Relaxed point defects in Re3Ta2Ti5Cu6Ni2 (P4/mmm)

Each is one defect in a periodic cell, named by the atoms that it adds and removes. Nearby atoms may have rearranged, and its site needn't be the most stable one. Unless it was free, the lattice is the bulk crystal's, which may come from another functional.

One Ti vacancy (Cu48Ni16Re24Ta16Ti39, net moment 1.7 μB), relaxed in r2SCAN:
143
Lattice="6.2964 6.2964 0 -6.2964 6.2964 0 0 0 25.2622" pbc="T T T"
Re 0 0 0
Re -3.148 3.148 0
Re 0 3.148 0
Re 3.148 3.148 0
Re -3.148 6.296 0
Re 0 6.296 0
Re 3.148 6.296 0
Re 0 9.445 0
Ta -1.574 1.574 1.604
Ta 1.574 1.574 1.604
Ta -4.722 4.722 1.604
Ta -1.574 4.722 1.604
Ta 1.574 4.722 1.604
Ta 4.722 4.722 1.604
Ta -1.574 7.871 1.604
Ta 1.574 7.871 1.604
Re 0 0 3.222
Re -3.148 3.148 3.222
Re 0 3.148 3.222
Re 3.148 3.148 3.222
Re -3.148 6.296 3.222
Re 0 6.296 3.222
Re 3.148 6.296 3.222
Re 0 9.445 3.222
Ti -1.573 1.574 4.695
Ti 1.574 1.574 4.696
Ti -4.722 4.723 4.695
Ti -1.574 4.722 4.696
Ti 1.574 4.722 4.695
Ti 4.722 4.722 4.696
Ti -1.575 7.871 4.695
Ti 1.574 7.871 4.694
Cu -3.147 3.149 6.133
Cu -0.002 3.15 6.136
Cu 3.15 3.15 6.136
Cu -3.146 6.294 6.136
Cu -0.001 6.296 6.133
Cu 3.149 6.296 6.133
Cu 6.294 6.294 6.136
Cu -0.001 9.445 6.133
Cu -1.574 1.574 7.379
Cu 1.574 1.574 7.361
Cu -4.722 4.722 7.379
Cu -1.574 4.722 7.38
Cu 1.574 4.722 7.379
Cu 4.722 4.722 7.38
Cu -1.574 7.871 7.379
Cu 1.574 7.871 7.375
Ti 0 0 8.793
Ti -3.148 3.148 8.781
Ti 0 3.149 8.793
Ti 3.149 3.149 8.793
Ti -3.148 6.296 8.793
Ti 0 6.296 8.781
Ti 3.148 6.296 8.781
Ti 0 9.445 8.781
Ni 1.574 1.574 9.91
Ni -1.574 1.574 10.012
Ni -4.722 4.723 10.012
Ni -1.574 4.722 10.023
Ni 1.574 4.722 10.012
Ni 4.722 4.722 10.023
Ni -1.574 7.871 10.012
Ni 1.574 7.871 9.995
Cu 0.079 0.079 11.35
Cu 0.079 3.069 11.35
Cu 3.069 3.069 11.35
Cu 0.013 6.309 11.316
Cu 3.135 6.309 11.316
Cu -3.227 6.375 11.35
Cu 0.013 9.432 11.316
Cu 3.135 9.432 11.316
Ti -1.539 1.574 12.631
Ti -1.574 4.722 12.631
Ti 1.574 4.687 12.631
Ti 4.722 4.722 12.631
Ti -4.722 4.757 12.631
Ti -1.609 7.871 12.631
Ti 1.574 7.871 12.631
Cu 0.079 0.079 13.912
Cu 0.079 3.069 13.912
Cu 3.069 3.069 13.912
Cu 0.013 6.309 13.946
Cu 3.135 6.309 13.946
Cu -3.227 6.375 13.912
Cu 0.013 9.432 13.946
Cu 3.135 9.432 13.946
Ni -1.574 4.722 15.239
Ni 4.722 4.722 15.239
Ni -1.574 1.574 15.251
Ni -4.722 4.723 15.251
Ni 1.574 4.722 15.251
Ni -1.574 7.871 15.251
Ni 1.574 7.871 15.268
Ni 1.574 1.574 15.352
Ti 0 0 16.469
Ti -3.148 3.148 16.482
Ti 0 3.149 16.469
Ti 3.149 3.149 16.469
Ti -3.148 6.296 16.469
Ti 0 6.296 16.482
Ti 3.148 6.296 16.482
Ti 0 9.445 16.482
Cu -1.574 1.574 17.883
Cu 1.574 1.574 17.901
Cu -4.722 4.722 17.883
Cu -1.574 4.722 17.882
Cu 1.574 4.722 17.883
Cu 4.722 4.722 17.882
Cu -1.574 7.871 17.883
Cu 1.574 7.871 17.888
Cu -3.147 3.149 19.129
Cu -0.002 3.15 19.127
Cu 3.15 3.15 19.127
Cu -3.146 6.294 19.127
Cu -0.001 6.296 19.129
Cu 3.149 6.296 19.129
Cu 6.294 6.294 19.127
Cu -0.001 9.445 19.129
Ti -1.573 1.574 20.567
Ti 1.574 1.574 20.566
Ti -4.722 4.723 20.567
Ti -1.574 4.722 20.566
Ti 1.574 4.722 20.567
Ti 4.722 4.722 20.566
Ti -1.575 7.871 20.567
Ti 1.574 7.871 20.569
Re 0 0 22.04
Re -3.148 3.148 22.04
Re 0 3.148 22.04
Re 3.148 3.148 22.04
Re -3.148 6.296 22.04
Re 0 6.296 22.04
Re 3.148 6.296 22.04
Re 0 9.445 22.04
Ta -1.574 1.574 23.658
Ta 1.574 1.574 23.658
Ta -4.722 4.722 23.658
Ta -1.574 4.722 23.658
Ta 1.574 4.722 23.658
Ta 4.722 4.722 23.658
Ta -1.574 7.871 23.658
Ta 1.574 7.871 23.659

One Ta vacancy (Cu48Ni16Re24Ta15Ti40, net moment 4.5 μB), relaxed in r2SCAN:
143
Lattice="6.2964 6.2964 0 -6.2964 6.2964 0 0 0 25.2622" pbc="T T T"
Re 0.021 3.127 0.043
Re -3.138 3.155 0.015
Re -6.281 6.304 0.023
Re -3.166 6.314 0.034
Re -0.007 6.286 0.015
Re 3.156 6.288 0.014
Re -3.157 9.429 0.023
Re 0 9.444 0.028
Ta -1.569 1.571 1.608
Ta -1.589 4.737 1.634
Ta 1.577 4.717 1.608
Ta -4.68 4.765 1.646
Ta -1.617 7.828 1.646
Re -4.716 7.864 1.602
Ta 1.571 7.873 1.611
Ta -1.562 11.006 1.61
Re -3.138 3.147 3.214
Re 0.013 3.134 3.211
Re -6.254 6.315 3.182
Re 0.001 6.286 3.214
Re 3.164 6.281 3.224
Re -3.168 9.402 3.182
Re -0.003 9.447 3.228
Ti -1.623 4.771 4.646
Ti -4.674 7.821 4.606
Ti -1.541 1.566 4.699
Ti -4.679 4.735 4.656
Ti 1.582 4.689 4.699
Ti -1.587 7.827 4.656
Ti 1.568 7.876 4.7
Ti -1.568 11.012 4.703
Cu -3.108 3.115 6.116
Cu -0.025 3.173 6.095
Cu -6.25 6.261 6.107
Cu -3.177 6.325 6.146
Cu 0.033 6.256 6.116
Cu 3.127 6.317 6.12
Cu -3.113 9.398 6.107
Cu -0.02 9.464 6.111
Cu 1.53 1.618 7.346
Cu -1.526 1.526 7.362
Cu -1.601 4.749 7.354
Cu 1.622 4.674 7.362
Cu 4.692 4.753 7.363
Cu -1.518 7.83 7.356
Cu 1.545 7.899 7.366
Cu 1.615 10.962 7.356
Ti -3.109 3.111 8.769
Ti -0.025 3.173 8.767
Ti -6.255 6.258 8.764
Ti -3.173 6.321 8.778
Ti 0.037 6.257 8.769
Ti 3.126 6.319 8.771
Ti -3.11 9.402 8.764
Ti -0.022 9.467 8.772
Ni 1.483 1.665 9.991
Ni -4.62 4.619 9.995
Ni 1.679 4.618 9.995
Ni -1.663 4.811 9.994
Ni 4.635 4.81 9.994
Ni -1.471 7.767 9.995
Ni 4.826 7.765 9.995
Ni 1.487 7.957 9.997
Cu -3.04 3.04 11.296
Cu -0.095 3.243 11.295
Cu -6.187 6.188 11.293
Cu 0.108 6.188 11.296
Cu -3.244 6.392 11.298
Cu 3.055 6.39 11.296
Cu -3.04 9.335 11.293
Cu -0.094 9.538 11.297
Ti 1.503 1.644 12.631
Ti -4.641 4.64 12.633
Ti 1.657 4.641 12.632
Ti -1.644 4.792 12.632
Ti 4.653 4.791 12.631
Ti -1.492 7.789 12.633
Ti 4.804 7.788 12.632
Ti 1.506 7.938 12.633
Cu -3.041 3.041 13.968
Cu -0.096 3.244 13.968
Cu -6.189 6.189 13.968
Cu 0.107 6.189 13.968
Cu -3.245 6.392 13.968
Cu 3.054 6.39 13.969
Cu -3.042 9.337 13.968
Cu -0.095 9.539 13.969
Ni -1.473 1.473 15.268
Ni 1.484 1.664 15.268
Ni -4.621 4.621 15.268
Ni 1.675 4.621 15.268
Ni -1.665 4.813 15.268
Ni 4.633 4.811 15.268
Ni -1.474 7.769 15.268
Ni 1.484 7.96 15.268
Ti -3.113 3.112 16.495
Ti -0.026 3.174 16.496
Ti -6.261 6.26 16.495
Ti -3.174 6.322 16.495
Ti 0.036 6.261 16.495
Ti 3.123 6.321 16.496
Ti -3.113 9.409 16.495
Ti -0.025 9.47 16.495
Cu -1.531 1.531 17.903
Cu 1.539 1.608 17.903
Cu -4.679 4.679 17.903
Cu 1.617 4.679 17.903
Cu -1.608 4.756 17.903
Cu 4.689 4.755 17.903
Cu -1.531 7.827 17.903
Cu 1.541 7.904 17.903
Cu -3.116 3.115 19.146
Cu -0.025 3.172 19.148
Cu -6.264 6.264 19.147
Cu -3.174 6.322 19.146
Cu 0.033 6.263 19.146
Cu 3.124 6.32 19.147
Cu -3.116 9.412 19.147
Cu -0.024 9.468 19.146
Ti 1.569 1.578 20.583
Ti -1.579 4.727 20.581
Ti 1.586 4.713 20.584
Ti 4.719 4.726 20.582
Ti -1.562 7.86 20.584
Ti 1.571 7.873 20.585
Ti 4.731 7.859 20.584
Ti 1.584 11.006 20.584
Re -3.144 3.144 22.06
Re 0.002 3.146 22.07
Re -6.291 6.292 22.065
Re -3.145 6.293 22.068
Re 0.004 6.292 22.06
Re 3.151 6.293 22.062
Re -3.144 9.439 22.065
Re 0.002 9.443 22.062
Ta -1.569 1.571 23.681
Ta -1.574 4.722 23.667
Ta 1.577 4.716 23.681
Ta -4.722 7.87 23.666
Ta -1.572 7.87 23.682
Ta 1.575 7.869 23.681
Ta -1.569 11.014 23.673
Ta 1.575 11.016 23.682

One Re vacancy (Cu48Ni16Re23Ta16Ti40, net moment 4.5 μB), relaxed in r2SCAN:
143
Lattice="6.2964 6.2964 0 -6.2964 6.2964 0 0 0 25.2622" pbc="T T T"
Re 0 0 0.003
Re -3.148 3.148 0.016
Re 0 3.144 0.006
Re 3.148 3.148 0.016
Re -3.152 6.296 0.006
Re 0 6.296 0.008
Re 3.152 6.296 0.006
Re 0 9.449 0.006
Ta -1.547 1.547 1.631
Ta 1.547 1.547 1.631
Ta -4.749 4.749 1.631
Ta -1.579 4.718 1.602
Ta 1.579 4.718 1.602
Ta 4.749 4.749 1.631
Ta -1.579 7.875 1.602
Ta 1.579 7.875 1.602
Re -3.148 3.148 3.223
Re 0 3.143 3.208
Re 3.148 3.148 3.223
Re -3.154 6.296 3.208
Re 0 6.296 3.218
Re 3.154 6.296 3.208
Re 0 9.45 3.208
Ti -1.538 1.538 4.639
Ti 1.538 1.538 4.639
Ti -4.759 4.759 4.639
Ti 4.759 4.759 4.639
Ti -1.582 4.715 4.696
Ti 1.582 4.715 4.696
Ti -1.582 7.878 4.696
Ti 1.582 7.878 4.696
Cu 0 0 6.142
Cu -3.148 3.148 6.1
Cu 0 3.141 6.111
Cu 3.148 3.148 6.1
Cu -3.156 6.296 6.111
Cu 0 6.296 6.117
Cu 3.156 6.296 6.111
Cu 0 9.452 6.111
Cu -1.583 1.583 7.349
Cu 1.583 1.583 7.349
Cu -4.714 4.714 7.349
Cu 4.714 4.714 7.349
Cu -1.574 4.723 7.36
Cu 1.574 4.723 7.36
Cu -1.574 7.87 7.36
Cu 1.574 7.87 7.36
Ti 0 0 8.771
Ti -3.148 3.148 8.764
Ti 0 3.146 8.76
Ti 3.148 3.148 8.764
Ti -3.151 6.296 8.76
Ti 0 6.296 8.763
Ti 3.151 6.296 8.76
Ti 0 9.447 8.76
Ni -1.575 1.575 9.985
Ni 1.575 1.575 9.985
Ni -4.722 4.722 9.985
Ni -1.573 4.723 9.986
Ni 1.573 4.723 9.986
Ni 4.722 4.722 9.985
Ni -1.573 7.87 9.986
Ni 1.573 7.87 9.986
Cu 0 0 11.295
Cu -3.148 3.148 11.294
Cu 0 3.148 11.292
Cu 3.148 3.148 11.294
Cu -3.149 6.296 11.292
Cu 0 6.296 11.294
Cu 3.149 6.296 11.292
Cu 0 9.445 11.292
Ti -1.574 1.574 12.63
Ti 1.574 1.574 12.63
Ti -4.722 4.722 12.63
Ti -1.574 4.723 12.629
Ti 1.574 4.723 12.629
Ti 4.722 4.722 12.63
Ti -1.574 7.87 12.629
Ti 1.574 7.87 12.629
Cu 0 0 13.966
Cu -3.148 3.148 13.966
Cu 0 3.148 13.966
Cu 3.148 3.148 13.966
Cu -3.148 6.296 13.966
Cu 0 6.296 13.967
Cu 3.148 6.296 13.966
Cu 0 9.445 13.966
Ni -1.574 1.574 15.272
Ni 1.574 1.574 15.272
Ni -4.722 4.722 15.272
Ni -1.574 4.722 15.272
Ni 1.574 4.722 15.272
Ni 4.722 4.722 15.272
Ni -1.574 7.871 15.272
Ni 1.574 7.871 15.272
Ti 0 0 16.498
Ti -3.148 3.148 16.497
Ti 0 3.148 16.497
Ti 3.148 3.148 16.497
Ti -3.148 6.296 16.497
Ti 0 6.296 16.499
Ti 3.148 6.296 16.497
Ti 0 9.444 16.497
Cu -1.574 1.574 17.901
Cu 1.574 1.574 17.901
Cu -4.722 4.722 17.901
Cu -1.574 4.722 17.902
Cu 1.574 4.722 17.902
Cu 4.722 4.722 17.901
Cu -1.574 7.871 17.902
Cu 1.574 7.871 17.902
Cu 0 0 19.142
Cu -3.148 3.148 19.143
Cu 0 3.149 19.143
Cu 3.148 3.148 19.143
Cu -3.148 6.296 19.143
Cu 0 6.296 19.143
Cu 3.148 6.296 19.143
Cu 0 9.444 19.143
Ti -1.575 1.575 20.578
Ti 1.575 1.575 20.578
Ti -4.722 4.722 20.578
Ti -1.574 4.723 20.58
Ti 1.574 4.723 20.58
Ti 4.722 4.722 20.578
Ti -1.574 7.87 20.58
Ti 1.574 7.87 20.58
Re 0 0 22.053
Re -3.148 3.148 22.055
Re 0 3.148 22.052
Re 3.148 3.148 22.055
Re -3.148 6.296 22.052
Re 0 6.296 22.054
Re 3.148 6.296 22.052
Re 0 9.445 22.052
Ta -1.576 1.576 23.667
Ta 1.576 1.576 23.667
Ta -4.72 4.72 23.667
Ta -1.575 4.722 23.671
Ta 1.575 4.722 23.671
Ta 4.72 4.72 23.667
Ta -1.575 7.871 23.671
Ta 1.575 7.871 23.671

One Ni vacancy (Cu48Ni15Re24Ta16Ti40, net moment 4.5 μB), relaxed in r2SCAN:
143
Lattice="6.2964 6.2964 0 -6.2964 6.2964 0 0 0 25.2622" pbc="T T T"
Re 0 0 0.002
Re -3.148 3.148 0.002
Re 0 3.148 0.002
Re 3.148 3.148 0.002
Re -3.148 6.296 0.002
Re 0 6.296 0.002
Re 3.148 6.296 0.002
Re 0 9.445 0.002
Ta -1.574 1.574 1.605
Ta 1.574 1.574 1.605
Ta -4.722 4.722 1.605
Ta -1.574 4.722 1.605
Ta 1.574 4.722 1.605
Ta 4.722 4.722 1.605
Ta -1.574 7.871 1.605
Ta 1.574 7.871 1.604
Re 0 0 3.223
Re -3.148 3.148 3.221
Re 0 3.148 3.223
Re 3.148 3.148 3.223
Re -3.148 6.296 3.223
Re 0 6.296 3.221
Re 3.148 6.296 3.221
Re 0 9.445 3.221
Ti -1.573 1.574 4.695
Ti 1.574 1.574 4.693
Ti -4.722 4.724 4.695
Ti -1.574 4.722 4.693
Ti 1.574 4.721 4.695
Ti 4.722 4.722 4.693
Ti -1.576 7.871 4.695
Ti 1.574 7.871 4.691
Cu -3.148 3.148 6.127
Cu -0.004 3.153 6.136
Cu 3.153 3.153 6.136
Cu -3.144 6.292 6.136
Cu 0 6.297 6.127
Cu 3.148 6.297 6.127
Cu 6.292 6.292 6.136
Cu 0 9.444 6.127
Cu -1.571 1.574 7.374
Cu 1.574 1.574 7.38
Cu -4.722 4.725 7.374
Cu -1.574 4.722 7.379
Cu 1.574 4.719 7.374
Cu 4.722 4.722 7.379
Cu -1.577 7.871 7.374
Cu 1.574 7.871 7.366
Ti 0.015 0.015 8.791
Ti -3.147 3.15 8.765
Ti 0.015 3.133 8.791
Ti 3.133 3.133 8.791
Ti -3.163 6.311 8.791
Ti -0.002 6.295 8.765
Ti 3.15 6.295 8.765
Ti -0.002 9.446 8.765
Ni -1.55 1.574 9.996
Ni -4.722 4.746 9.996
Ni -1.574 4.722 9.985
Ni 1.574 4.699 9.996
Ni 4.722 4.722 9.985
Ni -1.598 7.871 9.996
Ni 1.574 7.871 9.98
Cu 0.01 0.01 11.297
Cu 0.01 3.138 11.297
Cu 3.138 3.138 11.297
Cu -3.159 6.307 11.297
Cu 0.007 6.304 11.292
Cu 3.141 6.304 11.292
Cu 0.007 9.438 11.292
Cu 3.141 9.438 11.292
Ti -1.57 1.574 12.622
Ti 1.574 1.574 12.614
Ti -4.722 4.726 12.622
Ti -1.574 4.722 12.624
Ti 1.574 4.718 12.622
Ti 4.722 4.722 12.624
Ti -1.578 7.871 12.622
Ti 1.574 7.871 12.627
Cu 0.003 0.003 13.961
Cu -3.149 3.148 13.96
Cu 0.003 3.145 13.961
Cu 3.145 3.145 13.961
Cu -3.151 6.299 13.961
Cu 0 6.297 13.96
Cu 3.148 6.297 13.96
Cu 0 9.444 13.96
Ni -1.575 1.574 15.269
Ni 1.574 1.574 15.254
Ni -4.722 4.721 15.269
Ni -1.574 4.722 15.263
Ni 1.574 4.723 15.269
Ni 4.722 4.722 15.263
Ni -1.573 7.871 15.269
Ni 1.574 7.871 15.265
Ti 0 0 16.491
Ti -3.148 3.148 16.491
Ti 0 3.148 16.491
Ti 3.148 3.148 16.491
Ti -3.148 6.296 16.491
Ti 0 6.297 16.491
Ti 3.148 6.297 16.491
Ti 0 9.445 16.491
Cu -1.574 1.574 17.895
Cu 1.574 1.574 17.892
Cu -4.722 4.723 17.895
Cu -1.574 4.722 17.894
Cu 1.574 4.722 17.895
Cu 4.722 4.722 17.894
Cu -1.574 7.871 17.895
Cu 1.574 7.871 17.894
Cu 0 0 19.136
Cu -3.148 3.148 19.136
Cu 0 3.148 19.136
Cu 3.148 3.148 19.136
Cu -3.148 6.297 19.136
Cu 0 6.296 19.136
Cu 3.148 6.296 19.136
Cu 0 9.445 19.136
Ti -1.574 1.574 20.572
Ti 1.574 1.574 20.572
Ti -4.722 4.722 20.572
Ti -1.574 4.722 20.572
Ti 1.574 4.722 20.572
Ti 4.722 4.722 20.572
Ti -1.574 7.871 20.572
Ti 1.574 7.871 20.572
Re 0 0 22.045
Re -3.148 3.148 22.045
Re 0 3.148 22.045
Re 3.148 3.148 22.045
Re -3.148 6.296 22.045
Re 0 6.296 22.045
Re 3.148 6.296 22.045
Re 0 9.445 22.045
Ta -1.574 1.574 23.661
Ta 1.574 1.574 23.662
Ta -4.722 4.722 23.661
Ta -1.574 4.722 23.662
Ta 1.574 4.722 23.661
Ta 4.722 4.722 23.662
Ta -1.574 7.871 23.661
Ta 1.574 7.871 23.661

One Cu vacancy (Cu47Ni16Re24Ta16Ti40, net moment 4.5 μB), relaxed in r2SCAN:
143
Lattice="6.2964 6.2964 0 -6.2964 6.2964 0 0 0 25.2622" pbc="T T T"
Re 0 0 0.005
Re -3.148 3.148 0.004
Re 0 3.148 0.004
Re 3.148 3.148 0.004
Re -3.148 6.296 0.004
Re 0 6.296 0.003
Re 3.148 6.296 0.004
Re 0 9.445 0.004
Ta -1.574 1.574 1.608
Ta 1.574 1.574 1.608
Ta -4.722 4.722 1.608
Ta -1.574 4.722 1.606
Ta 1.574 4.722 1.606
Ta 4.722 4.722 1.608
Ta -1.574 7.871 1.606
Ta 1.574 7.871 1.606
Re 0 0 3.229
Re -3.148 3.148 3.225
Re 0 3.148 3.224
Re 3.148 3.148 3.225
Re -3.149 6.296 3.224
Re 0 6.296 3.221
Re 3.149 6.296 3.224
Re 0 9.445 3.224
Ti -1.573 1.573 4.701
Ti 1.573 1.573 4.701
Ti -4.723 4.723 4.701
Ti -1.574 4.723 4.695
Ti 1.574 4.723 4.695
Ti 4.723 4.723 4.701
Ti -1.574 7.87 4.695
Ti 1.574 7.87 4.695
Cu -3.148 3.148 6.14
Cu 0 3.149 6.13
Cu 3.148 3.148 6.14
Cu -3.148 6.296 6.13
Cu 0 6.296 6.128
Cu 3.148 6.296 6.13
Cu 0 9.444 6.13
Cu 0 0 6.163
Cu -1.548 1.548 7.389
Cu 1.548 1.548 7.389
Cu -4.748 4.748 7.389
Cu -1.57 4.727 7.37
Cu 1.57 4.727 7.37
Cu 4.748 4.748 7.389
Cu -1.57 7.866 7.37
Cu 1.57 7.866 7.37
Ti -3.148 3.148 8.769
Ti 0 3.143 8.77
Ti 3.148 3.148 8.769
Ti -3.153 6.296 8.77
Ti 0 6.296 8.776
Ti 3.153 6.296 8.77
Ti 0 9.45 8.77
Ti 0 0 8.964
Ni -1.614 1.614 9.997
Ni 1.614 1.614 9.997
Ni -4.682 4.682 9.997
Ni -1.579 4.717 9.989
Ni 1.579 4.717 9.989
Ni 4.682 4.682 9.997
Ni -1.579 7.876 9.989
Ni 1.579 7.876 9.989
Cu -3.148 3.148 11.322
Cu 3.148 3.148 11.322
Cu 0 3.173 11.287
Cu -3.123 6.296 11.287
Cu 0 6.296 11.307
Cu 3.123 6.296 11.287
Cu 0 9.42 11.287
Ti -1.51 1.51 12.578
Ti 1.51 1.51 12.578
Ti -1.585 4.712 12.631
Ti 1.585 4.712 12.631
Ti -4.786 4.786 12.578
Ti 4.786 4.786 12.578
Ti -1.585 7.881 12.631
Ti 1.585 7.881 12.631
Cu -3.148 3.148 13.934
Cu 0 3.149 13.948
Cu 3.148 3.148 13.934
Cu -3.147 6.296 13.948
Cu 0 6.296 13.949
Cu 3.147 6.296 13.948
Cu 0 9.444 13.948
Cu 0 0 14.003
Ni -1.584 1.584 15.26
Ni 1.584 1.584 15.26
Ni -4.713 4.713 15.26
Ni -1.569 4.727 15.261
Ni 1.569 4.727 15.261
Ni 4.713 4.713 15.26
Ni -1.569 7.866 15.261
Ni 1.569 7.866 15.261
Ti 0 0 16.508
Ti -3.148 3.148 16.479
Ti 0 3.146 16.484
Ti 3.148 3.148 16.479
Ti -3.15 6.296 16.484
Ti 0 6.296 16.485
Ti 3.15 6.296 16.484
Ti 0 9.447 16.484
Cu -1.577 1.577 17.891
Cu 1.577 1.577 17.891
Cu -4.72 4.72 17.891
Cu -1.575 4.721 17.889
Cu 1.575 4.721 17.889
Cu 4.72 4.72 17.891
Cu -1.575 7.872 17.889
Cu 1.575 7.872 17.889
Cu 0 0 19.137
Cu -3.148 3.148 19.133
Cu 0 3.148 19.133
Cu 3.148 3.148 19.133
Cu -3.148 6.296 19.133
Cu 0 6.296 19.132
Cu 3.148 6.296 19.133
Cu 0 9.445 19.133
Ti -1.574 1.574 20.572
Ti 1.574 1.574 20.572
Ti -4.722 4.722 20.572
Ti -1.574 4.722 20.57
Ti 1.574 4.722 20.57
Ti 4.722 4.722 20.572
Ti -1.574 7.871 20.57
Ti 1.574 7.871 20.57
Re 0 0 22.045
Re -3.148 3.148 22.044
Re 0 3.148 22.044
Re 3.148 3.148 22.044
Re -3.148 6.296 22.044
Re 0 6.296 22.044
Re 3.148 6.296 22.044
Re 0 9.445 22.044
Ta -1.574 1.574 23.663
Ta 1.574 1.574 23.663
Ta -4.722 4.722 23.663
Ta -1.574 4.722 23.662
Ta 1.574 4.722 23.662
Ta 4.722 4.722 23.663
Ta -1.574 7.871 23.662
Ta 1.574 7.871 23.662
